Relaxed point defects in Nb3Bi (Pm-3n)

Each is one defect in a periodic cell, named by the atoms that it adds and removes. Nearby atoms may have rearranged, and its site needn't be the most stable one. Unless it was free, the lattice is the bulk crystal's, which may come from another functional.

One Nb vacancy (Bi12Nb35), relaxed in r2SCAN:
47
Lattice="-5.3535 -5.3535 5.3535 -5.3535 5.3535 5.3535 -16.0605 0 0" pbc="T T T"
Bi -10.673 0 0.012
Bi -15.983 0 0.1
Bi -8.043 -2.671 2.692
Bi -13.453 -2.605 2.68
Nb -17.398 0 2.676
Nb -12.047 0 2.69
Nb -9.418 0 2.688
Nb -6.697 0 2.669
Nb -3.976 0 2.669
Bi -13.453 2.605 2.68
Bi -8.043 2.671 2.692
Nb -16.13 -2.721 4.024
Nb -10.731 -2.669 4.006
Nb -5.361 -2.697 4.026
Nb -16.13 2.721 4.024
Nb -10.731 2.669 4.006
Nb -5.361 2.697 4.026
Nb -18.669 -4.007 5.311
Nb -13.374 -4.011 5.347
Bi -15.988 0 5.269
Bi -5.344 0 5.33
Nb -18.669 4.007 5.311
Nb -13.374 4.011 5.347
Nb -8.014 -4.023 5.355
Nb -18.719 -1.333 5.368
Nb -13.32 -1.341 5.408
Nb -8.023 -1.343 5.355
Bi -10.676 0 5.384
Nb -18.719 1.333 5.368
Nb -13.32 1.341 5.408
Nb -8.023 1.343 5.355
Nb -8.014 4.023 5.355
Nb -16.072 -2.654 6.695
Nb -10.722 -2.687 6.695
Nb -21.467 -2.63 6.69
Nb -21.467 2.63 6.69
Nb -16.072 2.654 6.695
Nb -10.722 2.687 6.695
Bi -8.061 -2.679 8.021
Nb -22.75 0 8.031
Nb -20.067 0 8.015
Nb -17.411 0 7.999
Nb -14.73 0 8.018
Bi -8.061 2.679 8.021
Nb -12.031 0 8.064
Nb -9.37 0 8.07
Bi -16.052 0 10.692
